Relaxed structures from a DFT study of these cases:
- tetrakis(ethylmethylamido)hafnium adsorbed on a full inhibitor layer of pyridine (bound by pyridine → C5H4N* + ½ H2; 4.7 per nm²) on bare W(110)
- the reaction Hf(NEtMe)4 → C12H31HfN4* + H* (by C-H scission; Hf(NEtMe)4 = tetrakis(ethylmethylamido)hafnium) at a full inhibitor layer of pyridine (bound by pyridine → C5H4N* + ½ H2; 4.7 per nm²) on bare W(110)
- the reaction Hf(NEtMe)4 → Hf(NEtMe)3* + NEtMe* (Hf(NEtMe)4 = tetrakis(ethylmethylamido)hafnium) at a full inhibitor layer of pyridine (bound by pyridine → C5H4N* + ½ H2; 4.7 per nm²) on bare W(110)
- the reaction [C5H4N]* + Hf(NEtMe)4 → NEtMe* + [C5H4N]Hf(NEtMe)3* (Hf(NEtMe)4 = tetrakis(ethylmethylamido)hafnium) at a full inhibitor layer of pyridine (bound by pyridine → C5H4N* + ½ H2; 4.7 per nm²) on bare W(110)
- tetrakis(ethylmethylamido)hafnium adsorbed on a full inhibitor layer of pyridine (bound by pyridine → C5H4N* + ½ H2; 4.7 per nm²), less one molecule per cell, on bare W(110)
- the reaction Hf(NEtMe)4 → C12H31HfN4* + H* (by C-H scission; Hf(NEtMe)4 = tetrakis(ethylmethylamido)hafnium) at a full inhibitor layer of pyridine (bound by pyridine → C5H4N* + ½ H2; 4.7 per nm²), less one molecule per cell, on bare W(110)
- the reaction [C5H4N]* + Hf(NEtMe)4 → NEtMe* + [C5H4N]Hf(NEtMe)3* (Hf(NEtMe)4 = tetrakis(ethylmethylamido)hafnium) at a full inhibitor layer of pyridine (bound by pyridine → C5H4N* + ½ H2; 4.7 per nm²), less one molecule per cell, on bare W(110)
- the reaction Hf(NEtMe)4 → Hf(NEtMe)3* + NEtMe* (Hf(NEtMe)4 = tetrakis(ethylmethylamido)hafnium) at a full inhibitor layer of pyridine (bound by pyridine → C5H4N* + ½ H2; 4.7 per nm²), less one molecule per cell, on bare W(110)

They can include metastable forms and reference structures, such as a clean host or a free molecule. Learned potentials proposed many of the starting structures, and made any amorphous part.

A slab (C42H56HfN10W84), relaxed in r2SCAN+rVV10 with the first 42 atoms held:
193
Lattice="12.9382 0 0 -5.9863 11.47 0 0 0 32.5" pbc="T T F"
W 3.862 0.273 6
W 11.586 0.819 6
W 6.373 1.365 6
W 1.159 1.912 6
W 8.883 2.458 6
W 3.669 3.004 6
W -1.545 3.55 6
W 6.179 4.096 6
W 0.965 4.643 6
W 8.69 5.189 6
W 3.476 5.735 6
W -1.738 6.281 6
W 5.986 6.827 6
W 0.772 7.374 6
W 8.497 7.92 6
W 3.283 8.466 6
W -1.931 9.012 6
W 5.793 9.558 6
W 0.579 10.104 6
W -4.635 10.651 6
W 3.09 11.197 6
W 0 0 8.235
W 7.724 0.546 8.235
W 2.51 1.092 8.235
W 10.235 1.639 8.235
W 5.021 2.185 8.235
W -0.193 2.731 8.235
W 7.531 3.277 8.235
W 2.317 3.823 8.235
W 10.042 4.37 8.235
W 4.828 4.916 8.235
W -0.386 5.462 8.235
W 7.338 6.008 8.235
W 2.124 6.554 8.235
W -3.09 7.101 8.235
W 4.635 7.647 8.235
W -0.579 8.193 8.235
W 7.145 8.739 8.235
W 1.931 9.285 8.235
W -3.283 9.832 8.235
W 4.441 10.378 8.235
W -0.772 10.924 8.235
W 0.761 7.379 10.443
W 5.804 9.537 10.449
W -4.637 10.624 10.447
W 3.857 0.28 10.469
W 11.578 0.812 10.489
W 6.375 1.367 10.486
W 1.157 1.899 10.468
W 8.875 2.46 10.48
W 3.68 3.041 10.469
W -1.545 3.546 10.492
W 6.193 4.098 10.487
W 0.969 4.618 10.464
W 8.702 5.201 10.492
W 3.477 5.742 10.472
W -1.741 6.283 10.469
W 5.993 6.815 10.5
W 8.494 7.923 10.48
W 3.286 8.47 10.463
W -1.92 9.008 10.461
W 0.578 10.117 10.465
W 3.111 11.193 10.463
W 2.505 1.106 12.564
W 2.328 3.833 12.622
W 10.014 4.398 12.644
W -0.34 5.458 12.631
W 2.109 6.597 12.605
W -0.58 8.208 12.626
W 6.933 11.46 12.629
W 7.812 0.545 12.703
W 10.283 1.675 12.711
W 5.046 2.17 12.65
W -0.159 2.783 12.686
W 7.561 3.266 12.661
W 7.298 5.992 12.718
W -3.129 7.13 12.71
W 4.624 7.639 12.667
W 7.109 8.713 12.745
W 1.858 9.305 12.662
W -3.253 9.855 12.682
W 4.432 10.401 12.683
W -0.843 10.897 12.668
W 4.909 4.859 12.772
H 5.412 8.938 13.759
N 3.237 5.164 14.212
C -1.161 6.717 14.219
N 5.427 0.774 14.327
C 6.683 1.485 14.319
N -2.354 5.897 14.325
C 3.568 6.584 14.287
C -0.189 1.141 14.417
N 11.568 1.916 14.467
C 2.299 10.335 14.527
C 6.482 5.145 14.719
C -3.836 9.298 14.664
N 3.642 10.68 14.666
H 5.512 4.588 14.842
N 7.733 9.165 14.762
H 7.171 4.327 14.978
H 2.599 3.417 15.197
H 3.662 0.319 15.324
C 2.675 4.498 15.301
C 4.606 0.838 15.443
C -0.522 7.113 15.438
H 0.386 7.701 15.351
C 3.239 7.198 15.536
H 1.515 0.496 15.557
C 0.613 1.099 15.597
C 7.104 2.012 15.584
H 8.117 2.396 15.644
C 11.244 2.582 15.626
H 10.333 3.16 15.572
H 9.223 4.986 15.583
C -2.8 5.56 15.585
H 3.493 8.246 15.646
H 0.458 10.08 15.595
H 5.729 6.906 15.707
C 1.509 10.322 15.697
H 7.477 6.736 15.777
H -2.015 9.337 15.793
C 6.529 6.185 15.866
H 6.033 9.129 15.927
C -3.095 9.31 15.859
C 4.163 10.994 15.869
H 5.214 11.248 15.887
C 7.114 9.209 15.951
C 2.28 5.165 16.415
C 2.585 6.54 16.544
C 5.008 1.408 16.607
C 6.309 1.969 16.696
C -2.136 5.899 16.723
C -0.968 6.699 16.658
C 0.228 1.709 16.762
C -0.958 2.48 16.768
C 2.044 10.628 16.932
H 7.807 4.034 16.993
C 3.397 10.984 17.015
C -3.731 9.34 17.09
C 7.811 9.321 17.139
H 1.778 4.622 17.204
N 6.433 5.659 17.228
H 2.309 7.066 17.444
H 4.344 1.387 17.461
H 8.521 5.579 17.491
H 6.668 2.343 17.647
C 7.646 4.936 17.592
H -0.431 6.965 17.562
H 0.821 1.602 17.663
H -1.292 2.997 17.659
H -2.509 5.557 17.679
H 1.42 10.62 17.819
H 4.053 3.814 18.021
H -3.148 9.384 18.004
H 3.858 11.247 17.959
H 7.272 9.352 18.079
H 4.918 8.377 18.189
H 3.201 8.657 18.349
H 7.619 4.587 18.638
H 2.883 2.767 18.809
H 8.686 7.029 18.843
C 4.088 8.35 18.915
C 3.603 3.567 18.99
Hf 5.658 5.958 19.115
H 3.046 4.439 19.342
H 1.317 6.15 19.363
N 3.977 7.037 19.511
H 1.323 7.915 19.477
H 5.167 2.236 19.633
H 4.291 9.131 19.667
C 8.447 7.25 19.882
C 4.661 3.151 19.993
C 1.522 6.993 20.028
N 7.035 7.06 20.146
H -4.202 8.297 20.06
N 5.626 4.208 20.216
H 9.095 6.628 20.518
C 2.962 6.945 20.54
H 7.191 2.866 20.704
H 4.181 2.868 20.945
H 0.818 6.948 20.862
C 6.679 3.759 21.102
H 3.116 6.012 21.093
H 7.426 4.541 21.243
H 3.098 7.763 21.27
C 6.613 7.773 21.349
H 6.891 8.836 21.255
H 5.521 7.739 21.411
H 6.289 3.483 22.094
H 8.285 7.248 22.646
C 7.194 7.227 22.651
H 6.872 6.197 22.814
H 6.856 7.828 23.497

A slab (C30H24N6W84), relaxed in r2SCAN+rVV10 with the first 42 atoms held:
144
Lattice="12.9382 0 0 -5.9863 11.47 0 0 0 25" pbc="T T F"
W 3.862 0.273 6
W 11.586 0.819 6
W 6.373 1.365 6
W 1.159 1.912 6
W 8.883 2.458 6
W 3.669 3.004 6
W -1.545 3.55 6
W 6.179 4.096 6
W 0.965 4.643 6
W 8.69 5.189 6
W 3.476 5.735 6
W -1.738 6.281 6
W 5.986 6.827 6
W 0.772 7.374 6
W 8.497 7.92 6
W 3.283 8.466 6
W -1.931 9.012 6
W 5.793 9.558 6
W 0.579 10.104 6
W -4.635 10.651 6
W 3.09 11.197 6
W 0 0 8.235
W 7.724 0.546 8.235
W 2.51 1.092 8.235
W 10.235 1.639 8.235
W 5.021 2.185 8.235
W -0.193 2.731 8.235
W 7.531 3.277 8.235
W 2.317 3.823 8.235
W 10.042 4.37 8.235
W 4.828 4.916 8.235
W -0.386 5.462 8.235
W 7.338 6.008 8.235
W 2.124 6.554 8.235
W -3.09 7.101 8.235
W 4.635 7.647 8.235
W -0.579 8.193 8.235
W 7.145 8.739 8.235
W 1.931 9.285 8.235
W -3.283 9.832 8.235
W 4.441 10.378 8.235
W -0.772 10.924 8.235
W 0.983 4.624 10.444
W 5.806 9.546 10.441
W 3.857 0.275 10.483
W 11.58 0.811 10.492
W 6.373 1.359 10.486
W 1.158 1.899 10.469
W 8.872 2.451 10.477
W 3.674 3.029 10.455
W -1.541 3.55 10.492
W 6.189 4.086 10.473
W 8.689 5.191 10.482
W 3.481 5.741 10.469
W -1.743 6.281 10.475
W 5.992 6.827 10.481
W 0.758 7.377 10.469
W 8.504 7.936 10.469
W 3.288 8.468 10.474
W -1.91 9.012 10.474
W 0.577 10.111 10.488
W -4.63 10.624 10.452
W 3.107 11.187 10.461
W 2.498 1.112 12.579
W 5.028 2.2 12.635
W 2.314 3.836 12.626
W 7.294 5.989 12.605
W 2.093 6.607 12.642
W 6.924 11.448 12.645
W 7.819 0.547 12.706
W 10.259 1.677 12.695
W -0.167 2.798 12.676
W 7.524 3.291 12.677
W 9.962 4.387 12.668
W 4.847 4.903 12.693
W -0.35 5.462 12.651
W -3.087 7.121 12.666
W 4.648 7.633 12.658
W -0.585 8.217 12.662
W 7.118 8.696 12.711
W 1.867 9.298 12.688
W -3.258 9.867 12.722
W 4.457 10.361 12.666
W -0.842 10.913 12.711
N 5.474 0.875 14.345
C 6.733 1.588 14.261
N 3.178 5.068 14.263
N -2.663 5.777 14.349
C -1.352 6.387 14.288
C 3.685 6.419 14.253
C -0.237 1.158 14.419
N 11.544 1.967 14.443
C 2.371 10.346 14.539
C -3.929 9.378 14.707
N 3.743 10.561 14.665
N 7.692 8.991 14.775
H 3.736 0.534 15.435
C 7.14 2.335 15.422
H 8.14 2.756 15.418
H 2.492 3.45 15.399
C 4.674 1.075 15.46
H 10.395 3.364 15.478
C 2.845 4.474 15.477
H 8.587 5.325 15.484
C 9.564 5.798 15.538
C -0.868 7.004 15.494
C 3.754 7.077 15.526
H 0.13 7.432 15.475
H 4.053 8.119 15.522
H 1.44 0.491 15.59
C 0.559 1.124 15.605
C 11.261 2.72 15.564
H 0.529 10.237 15.622
C 1.597 10.398 15.714
H 6.041 8.482 15.894
C 7.067 8.821 15.947
C -3.245 9.563 15.923
H -2.189 9.804 15.886
C 4.306 10.81 15.862
H 5.378 10.968 15.864
C 5.066 1.827 16.527
C 6.34 2.452 16.525
C 0.196 1.796 16.742
C -0.947 2.631 16.711
C 2.94 5.125 16.66
C -2.868 6.337 16.676
C 3.401 6.468 16.692
C -1.585 6.956 16.656
C 2.173 10.648 16.947
C 3.553 10.862 17.018
C -3.9 9.446 17.137
C 7.695 9.065 17.154
H 4.398 1.919 17.374
H 6.679 3.005 17.392
H 0.787 1.708 17.647
H -1.244 3.221 17.568
H 2.651 4.608 17.566
H 9.475 6.316 17.58
H 3.443 7.013 17.628
H -1.174 7.376 17.566
H 1.562 10.689 17.841
H 4.047 11.075 17.958
H 7.148 8.938 18.079
H -3.367 9.622 18.065

A slab (C30H24N6W84), relaxed in r2SCAN+rVV10 with the first 42 atoms held:
144
Lattice="12.9382 0 0 -5.9863 11.47 0 0 0 25" pbc="T T F"
W 3.862 0.273 6
W 11.586 0.819 6
W 6.373 1.365 6
W 1.159 1.912 6
W 8.883 2.458 6
W 3.669 3.004 6
W -1.545 3.55 6
W 6.179 4.096 6
W 0.965 4.643 6
W 8.69 5.189 6
W 3.476 5.735 6
W -1.738 6.281 6
W 5.986 6.827 6
W 0.772 7.374 6
W 8.497 7.92 6
W 3.283 8.466 6
W -1.931 9.012 6
W 5.793 9.558 6
W 0.579 10.104 6
W -4.635 10.651 6
W 3.09 11.197 6
W 0 0 8.235
W 7.724 0.546 8.235
W 2.51 1.092 8.235
W 10.235 1.639 8.235
W 5.021 2.185 8.235
W -0.193 2.731 8.235
W 7.531 3.277 8.235
W 2.317 3.823 8.235
W 10.042 4.37 8.235
W 4.828 4.916 8.235
W -0.386 5.462 8.235
W 7.338 6.008 8.235
W 2.124 6.554 8.235
W -3.09 7.101 8.235
W 4.635 7.647 8.235
W -0.579 8.193 8.235
W 7.145 8.739 8.235
W 1.931 9.285 8.235
W -3.283 9.832 8.235
W 4.441 10.378 8.235
W -0.772 10.924 8.235
W 8.868 2.443 10.439
W -1.724 6.255 10.435
W 0.755 7.376 10.43
W 3.875 0.282 10.469
W 11.577 0.81 10.489
W 6.389 1.385 10.495
W 1.167 1.9 10.464
W 3.672 3.039 10.486
W -1.547 3.536 10.467
W 6.156 4.103 10.494
W 0.978 4.614 10.474
W 8.686 5.194 10.489
W 3.466 5.748 10.479
W 5.967 6.819 10.519
W 8.484 7.908 10.465
W 3.304 8.487 10.5
W -1.938 8.996 10.471
W 5.792 9.571 10.459
W 0.585 10.119 10.468
W -4.61 10.623 10.451
W 3.115 11.184 10.493
W 2.509 1.096 12.598
W 10.21 1.677 12.624
W 2.319 3.814 12.638
W 10.067 4.39 12.628
W -0.373 5.457 12.604
W 2.081 6.6 12.603
W -0.598 8.191 12.643
W 7.145 8.708 12.642
W 1.817 9.29 12.626
W -3.31 9.822 12.64
W -0.854 10.85 12.589
W -5.913 11.417 12.6
W 4.998 2.115 12.73
W -0.161 2.774 12.713
W 7.6 3.347 12.668
W 7.342 6.009 12.735
W -3.033 7.111 12.684
W 4.617 7.637 12.655
W 7.712 0.557 12.78
W 4.904 4.86 12.884
W 4.486 10.434 12.936
N 2.847 5.256 14.24
C -1.203 6.743 14.237
C 11.697 0.178 14.323
N 11.449 1.584 14.288
C 6.902 1.853 14.318
N -2.219 5.715 14.296
C 3.643 6.462 14.255
C -4.027 8.211 14.259
N 7.691 7.439 14.378
C 2.052 10.266 14.532
N 5.52 1.832 14.709
C 7.672 2.983 14.825
N 3.403 10.273 14.817
C 7.034 4.269 14.889
C -0.729 2.498 15.029
C 4.903 3.037 14.966
C 5.571 4.313 15.021
C 6.822 11.24 15.095
H 8.666 2.804 15.213
H 6.985 10.182 15.236
H -1.24 3.423 15.261
H 1.649 3.928 15.308
H 3.899 2.948 15.363
C 2.257 4.816 15.427
H 7.577 5.08 15.365
H 0.157 7.918 15.429
C -3.556 8.885 15.434
H -2.601 9.398 15.367
H 0.081 10.521 15.351
H 9.529 4.53 15.536
C 3.734 7.129 15.526
C -0.657 7.2 15.482
H 4.283 8.059 15.545
C -2.644 5.294 15.55
H 6.134 6.834 15.62
C 7.031 7.435 15.595
C 1.139 10.459 15.59
H 5.169 5.015 15.747
C 0.55 0.674 15.975
C 0.225 1.994 15.968
C 3.82 10.325 16.098
H 4.888 10.276 16.261
C 2.406 5.453 16.611
C -4.239 8.841 16.617
H 1.293 0.278 16.657
H 0.67 2.687 16.672
C -2.128 5.765 16.712
C -1.097 6.741 16.687
C 3.158 6.659 16.665
C 7.492 8.094 16.692
C 1.57 10.564 16.898
C 2.941 10.464 17.154
H 1.911 5.055 17.488
H -3.85 9.34 17.496
H -2.508 5.372 17.647
H -0.651 7.097 17.608
H 3.241 7.219 17.589
H 6.932 8.023 17.617
H 0.863 10.722 17.704
H 3.334 10.517 18.162

A slab (C42H56HfN10W84), relaxed in r2SCAN+rVV10 with the first 42 atoms held:
193
Lattice="12.9382 0 0 -5.9863 11.47 0 0 0 32.5" pbc="T T F"
W 3.862 0.273 6
W 11.586 0.819 6
W 6.373 1.365 6
W 1.159 1.912 6
W 8.883 2.458 6
W 3.669 3.004 6
W -1.545 3.55 6
W 6.179 4.096 6
W 0.965 4.643 6
W 8.69 5.189 6
W 3.476 5.735 6
W -1.738 6.281 6
W 5.986 6.827 6
W 0.772 7.374 6
W 8.497 7.92 6
W 3.283 8.466 6
W -1.931 9.012 6
W 5.793 9.558 6
W 0.579 10.104 6
W -4.635 10.651 6
W 3.09 11.197 6
W 0 0 8.235
W 7.724 0.546 8.235
W 2.51 1.092 8.235
W 10.235 1.639 8.235
W 5.021 2.185 8.235
W -0.193 2.731 8.235
W 7.531 3.277 8.235
W 2.317 3.823 8.235
W 10.042 4.37 8.235
W 4.828 4.916 8.235
W -0.386 5.462 8.235
W 7.338 6.008 8.235
W 2.124 6.554 8.235
W -3.09 7.101 8.235
W 4.635 7.647 8.235
W -0.579 8.193 8.235
W 7.145 8.739 8.235
W 1.931 9.285 8.235
W -3.283 9.832 8.235
W 4.441 10.378 8.235
W -0.772 10.924 8.235
W -1.726 6.267 10.428
W 0.76 7.395 10.432
W 3.875 0.286 10.486
W 11.579 0.803 10.503
W 6.373 1.391 10.477
W 1.175 1.9 10.47
W 8.878 2.436 10.456
W 3.666 3 10.511
W -1.552 3.534 10.454
W 6.17 4.089 10.456
W 0.982 4.631 10.455
W 8.692 5.198 10.494
W 3.463 5.728 10.454
W 5.977 6.81 10.51
W 8.476 7.9 10.478
W 3.295 8.478 10.489
W -1.949 9 10.475
W 5.804 9.559 10.457
W 0.598 10.127 10.487
W -4.618 10.658 10.49
W 3.101 11.197 10.495
W 0.005 0.001 12.639
W -0.172 2.76 12.615
W 7.629 3.326 12.622
W 2.255 3.845 12.635
W 10.094 4.363 12.62
W -0.406 5.494 12.554
W 2.122 6.573 12.599
W 4.609 7.629 12.599
W -0.586 8.188 12.635
W 7.153 8.672 12.647
W -3.306 9.854 12.631
W -0.835 10.854 12.586
W 10.261 1.671 12.707
W -3.06 7.105 12.667
W 1.886 9.239 12.67
W 4.459 10.354 12.738
W 7.655 0.563 12.782
W 5.016 2.138 12.769
W 4.909 4.869 12.763
W 2.467 1.139 12.879
W 7.278 5.989 12.854
C 3.676 5.993 14.177
C -1.309 6.846 14.229
C -4.04 8.171 14.232
C 6.889 1.961 14.287
N 2.436 5.265 14.324
N -2.078 5.629 14.264
H 0.501 3.576 14.434
C 5.558 11.342 14.413
N 7.712 7.395 14.502
N 3.164 10.057 14.498
C 1.937 10.711 14.462
N 10.744 0.982 14.703
H -0.315 1.974 14.731
C 5.05 3.51 14.692
C 7.82 2.952 14.78
C 6.012 4.639 14.814
N 2.318 1.347 14.89
N 5.513 2.123 14.863
C 7.424 4.315 14.885
H 8.81 2.647 15.057
H -2.563 9.46 15.095
C 0.267 2.78 15.187
H 4.104 3.658 15.215
H 5.055 7.26 15.229
H 6.978 9.952 15.211
H 3.946 0.07 15.285
C 4.095 6.768 15.305
C -3.502 8.949 15.296
H 8.086 5.009 15.398
H 0.618 5.2 15.369
C 1.612 5.619 15.384
C 6.367 10.813 15.438
H 10.083 4.107 15.453
C -2.35 5.061 15.505
H 5.66 5.369 15.53
C -0.937 7.412 15.497
H -0.334 8.317 15.474
H 4.645 9.177 15.641
H 0.161 11.107 15.61
C 3.67 9.629 15.691
C 1.182 10.733 15.668
C 3.089 0.518 15.788
C 1.522 2.21 15.762
C 7.286 7.348 15.815
H -0.351 3.258 15.948
C 10.661 1.396 15.976
H 2.163 3.019 16.147
H 6.542 6.612 16.05
H 10.025 2.241 16.173
H -3.532 11.201 16.202
C 2.03 6.379 16.431
C 3.342 6.903 16.432
H 1.227 1.623 16.641
C -4.043 8.955 16.554
H 3.373 1.106 16.687
C -2.004 5.629 16.686
C -1.291 6.857 16.688
C 6.334 11.316 16.737
C 7.813 8.097 16.821
C 3.047 9.865 16.878
C 1.744 10.384 16.867
C 11.414 0.86 17.013
H 8.26 1.661 17.098
H 4.283 4.603 17.114
Hf 5.402 1.911 17.176
H 1.347 6.566 17.249
H -1.642 10.351 17.249
H 3.72 7.441 17.288
H -3.598 9.527 17.35
H 8.894 3.27 17.468
H 6.963 10.886 17.509
H -2.257 5.12 17.608
H -1.002 7.324 17.623
C 8.246 2.464 17.841
H 2.666 4.444 17.768
H 7.424 7.973 17.824
H 3.546 9.618 17.806
H 1.209 10.533 17.788
H 11.294 1.268 18.011
C 3.72 4.253 17.981
N 6.898 2.914 18.09
H 6.406 5.664 18.053
H 8.132 5.357 18.228
N 3.99 2.862 18.262
C -1.252 10.455 18.265
N 5.424 0.261 18.399
H -0.524 9.635 18.384
H 1.552 1.472 18.707
C 7.171 5.299 18.742
H 8.709 2.063 18.759
H 4.008 4.897 18.829
H 1.335 3.196 19.017
H -3.209 10.922 19.103
C 6.84 3.878 19.178
H -2.75 9.214 19.222
C -2.375 10.238 19.28
C 1.815 2.287 19.385
C 3.331 2.44 19.491
H 5.842 3.856 19.619
H 7.206 5.973 19.603
C 6.148 0.299 19.667
H 6.827 1.147 19.7
H 3.76 1.492 19.81
H 0.749 10.847 19.812
H 7.542 3.565 19.968
H 3.555 3.178 20.279
H -2.023 10.393 20.3
H 1.394 2.059 20.367
H 5.48 0.383 20.534

A slab (C42H56HfN10W84), relaxed in r2SCAN+rVV10 with the first 42 atoms held:
193
Lattice="12.9382 0 0 -5.9863 11.47 0 0 0 32.5" pbc="T T F"
W 3.862 0.273 6
W 11.586 0.819 6
W 6.373 1.365 6
W 1.159 1.912 6
W 8.883 2.458 6
W 3.669 3.004 6
W -1.545 3.55 6
W 6.179 4.096 6
W 0.965 4.643 6
W 8.69 5.189 6
W 3.476 5.735 6
W -1.738 6.281 6
W 5.986 6.827 6
W 0.772 7.374 6
W 8.497 7.92 6
W 3.283 8.466 6
W -1.931 9.012 6
W 5.793 9.558 6
W 0.579 10.104 6
W -4.635 10.651 6
W 3.09 11.197 6
W 0 0 8.235
W 7.724 0.546 8.235
W 2.51 1.092 8.235
W 10.235 1.639 8.235
W 5.021 2.185 8.235
W -0.193 2.731 8.235
W 7.531 3.277 8.235
W 2.317 3.823 8.235
W 10.042 4.37 8.235
W 4.828 4.916 8.235
W -0.386 5.462 8.235
W 7.338 6.008 8.235
W 2.124 6.554 8.235
W -3.09 7.101 8.235
W 4.635 7.647 8.235
W -0.579 8.193 8.235
W 7.145 8.739 8.235
W 1.931 9.285 8.235
W -3.283 9.832 8.235
W 4.441 10.378 8.235
W -0.772 10.924 8.235
W 8.875 2.439 10.447
W -1.729 6.262 10.432
W 0.758 7.389 10.43
W 3.878 0.285 10.489
W 11.578 0.804 10.491
W 6.37 1.389 10.479
W 1.178 1.9 10.466
W 3.666 2.998 10.515
W -1.552 3.537 10.453
W 6.167 4.093 10.454
W 0.982 4.626 10.457
W 8.69 5.204 10.494
W 3.462 5.729 10.456
W 5.973 6.815 10.513
W 8.472 7.897 10.484
W 3.302 8.485 10.497
W -1.947 8.993 10.473
W 5.801 9.567 10.475
W 0.594 10.125 10.483
W -4.603 10.651 10.466
W 3.101 11.194 10.501
W 0 -0.001 12.603
W -0.176 2.752 12.621
W 7.632 3.334 12.606
W 2.25 3.833 12.644
W 10.092 4.351 12.626
W -0.405 5.479 12.56
W 2.117 6.564 12.597
W 4.608 7.638 12.6
W -0.587 8.175 12.633
W -3.302 9.85 12.625
W -0.832 10.851 12.585
W 10.271 1.643 12.665
W -3.062 7.101 12.675
W 7.152 8.683 12.661
W 1.874 9.227 12.657
W 7.642 0.568 12.777
W 5.014 2.135 12.781
W 4.909 4.869 12.757
W 4.407 10.4 12.805
W 2.46 1.133 12.9
W 7.279 6.001 12.855
C 3.67 5.994 14.161
C -1.309 6.815 14.229
C -4.025 8.184 14.247
C 6.94 1.99 14.295
N 2.441 5.252 14.321
N -2.076 5.596 14.277
C 1.84 10.673 14.435
C 5.875 11.286 14.428
N 10.752 0.658 14.539
H 0.365 3.512 14.521
N 7.719 7.418 14.513
N 3.072 10.007 14.512
C 5.069 3.518 14.694
H -0.439 1.903 14.813
C 7.85 3.016 14.763
C 7.429 4.372 14.85
C 6.01 4.666 14.802
N 2.284 1.317 14.917
N 5.554 2.14 14.865
H 8.853 2.77 15.062
H -2.51 9.417 15.129
H 4.119 3.651 15.217
H 5.047 7.282 15.195
H 3.945 0.083 15.297
C 0.167 2.692 15.257
C 4.092 6.778 15.279
C -3.444 8.901 15.335
H 0.64 5.145 15.389
H 8.086 5.068 15.365
C 1.623 5.59 15.389
H 10.132 4.059 15.491
C -2.325 5.028 15.524
H 5.652 5.397 15.513
C -0.913 7.381 15.488
H -0.304 8.281 15.455
H 7.357 10.165 15.482
H 0.009 11.033 15.505
C 1.019 10.637 15.597
C 6.511 10.824 15.604
H 4.545 9.205 15.717
C 3.532 9.574 15.72
C 3.099 0.531 15.816
C 10.245 0.883 15.79
H 9.26 1.314 15.828
C 1.452 2.143 15.8
C 7.304 7.346 15.829
H -0.428 3.155 16.048
H 6.517 6.651 16.048
H 2.071 2.967 16.194
H -3.487 11.215 16.288
C 2.04 6.366 16.425
C 3.347 6.904 16.411
C -3.935 8.839 16.61
H 3.414 1.161 16.678
H 1.187 1.533 16.674
C -1.968 5.607 16.697
C -1.256 6.834 16.686
C 1.502 10.198 16.801
C 6.141 11.287 16.845
C 10.942 0.572 16.929
C 7.892 8.011 16.861
C 2.814 9.717 16.87
H 4.213 4.689 17.003
Hf 5.462 1.995 17.163
H 1.367 6.543 17.253
H 3.737 7.425 17.271
H 9.139 2.86 17.405
H -3.439 9.349 17.42
H -1.59 10.369 17.372
H -2.207 5.099 17.624
H -0.953 7.305 17.614
H 8.286 1.328 17.674
H 0.905 10.262 17.693
H 6.707 11.026 17.734
N 7.073 3.033 17.815
H 2.679 4.512 17.818
H 6.279 4.964 17.793
H 3.266 9.459 17.82
H 10.532 0.857 17.89
C 3.756 4.373 17.939
H 8.022 4.894 17.906
H 7.513 7.856 17.864
C 8.344 2.375 17.991
N 4.098 3.013 18.264
C 7.098 4.415 18.265
N 5.442 0.381 18.425
C -1.298 10.604 18.4
H 4.095 5.074 18.721
H -0.646 9.774 18.719
H 1.668 1.746 18.79
H -3.314 11.249 18.911
H 8.671 2.369 19.043
H 1.485 3.439 19.248
C -2.531 10.599 19.305
H -2.936 9.589 19.399
C 1.979 2.502 19.513
C 3.5 2.639 19.541
C 6.227 0.465 19.651
H 1.054 11.191 19.659
H 6.668 1.454 19.768
C 6.986 4.569 19.779
H 3.936 1.7 19.872
H 6.044 4.141 20.128
H 7.015 5.624 20.064
H 3.766 3.402 20.291
H 7.803 4.064 20.298
H -2.286 10.938 20.312
H 5.614 0.278 20.542
H 1.614 2.203 20.498
